Relaxed structures from a DFT study of ring-C5 adsorbed on Rh(111)

They can include metastable forms and reference structures, such as a clean host or a free molecule. Learned potentials proposed many of the starting structures, and made any amorphous part.

A slab (C5Rh64), relaxed in rev-vdW-DF2 with the first 32 atoms held:
69
Lattice="10.7803 0 0 -5.3901 9.336 0 0 0 22.5" pbc="T T F"
Rh 0 1.556 6
Rh 2.695 1.556 6
Rh 5.39 1.556 6
Rh 8.085 1.556 6
Rh -1.347 3.89 6
Rh 1.347 3.89 6
Rh 4.043 3.89 6
Rh 6.738 3.89 6
Rh -2.695 6.224 6
Rh 0 6.224 6
Rh 2.695 6.224 6
Rh 5.39 6.224 6
Rh -4.043 8.558 6
Rh -1.348 8.558 6
Rh 1.348 8.558 6
Rh 4.043 8.558 6
Rh 1.347 0.778 8.2
Rh 4.043 0.778 8.2
Rh 6.738 0.778 8.2
Rh 9.433 0.778 8.2
Rh 0 3.112 8.2
Rh 2.695 3.112 8.2
Rh 5.39 3.112 8.2
Rh 8.085 3.112 8.2
Rh -1.347 5.446 8.2
Rh 1.347 5.446 8.2
Rh 4.043 5.446 8.2
Rh 6.738 5.446 8.2
Rh -2.695 7.78 8.2
Rh 0 7.78 8.2
Rh 2.695 7.78 8.2
Rh 5.39 7.78 8.2
Rh 9.419 2.341 10.334
Rh 1.372 2.357 10.318
Rh 5.385 9.311 10.335
Rh 2.676 0.002 10.384
Rh 5.37 0 10.369
Rh 8.079 0.007 10.385
Rh 4.033 2.343 10.373
Rh 6.734 2.33 10.37
Rh -0.02 4.657 10.401
Rh 2.681 4.676 10.386
Rh 5.379 4.679 10.366
Rh 8.083 4.668 10.381
Rh -1.362 7 10.375
Rh 1.331 7 10.369
Rh 4.03 7.023 10.399
Rh 6.728 7.004 10.381
Rh 0.084 1.562 12.377
Rh 5.38 1.566 12.544
Rh 4.031 3.909 12.533
Rh 6.689 3.906 12.528
Rh -0.039 6.24 12.545
Rh 2.679 6.245 12.548
Rh 5.366 6.225 12.539
Rh -1.352 8.532 12.549
Rh 1.297 8.547 12.536
Rh 7.993 1.563 12.563
Rh -2.718 6.204 12.56
Rh 2.801 1.537 12.651
Rh -1.437 3.855 12.694
Rh 1.331 3.984 12.668
Rh -4.048 8.487 12.671
Rh 3.946 8.601 12.679
C 0.552 0.373 14.087
C 9.899 0.801 14.061
C 1.416 1.553 14.098
C -0.856 2.342 14.059
C 0.574 2.756 14.09
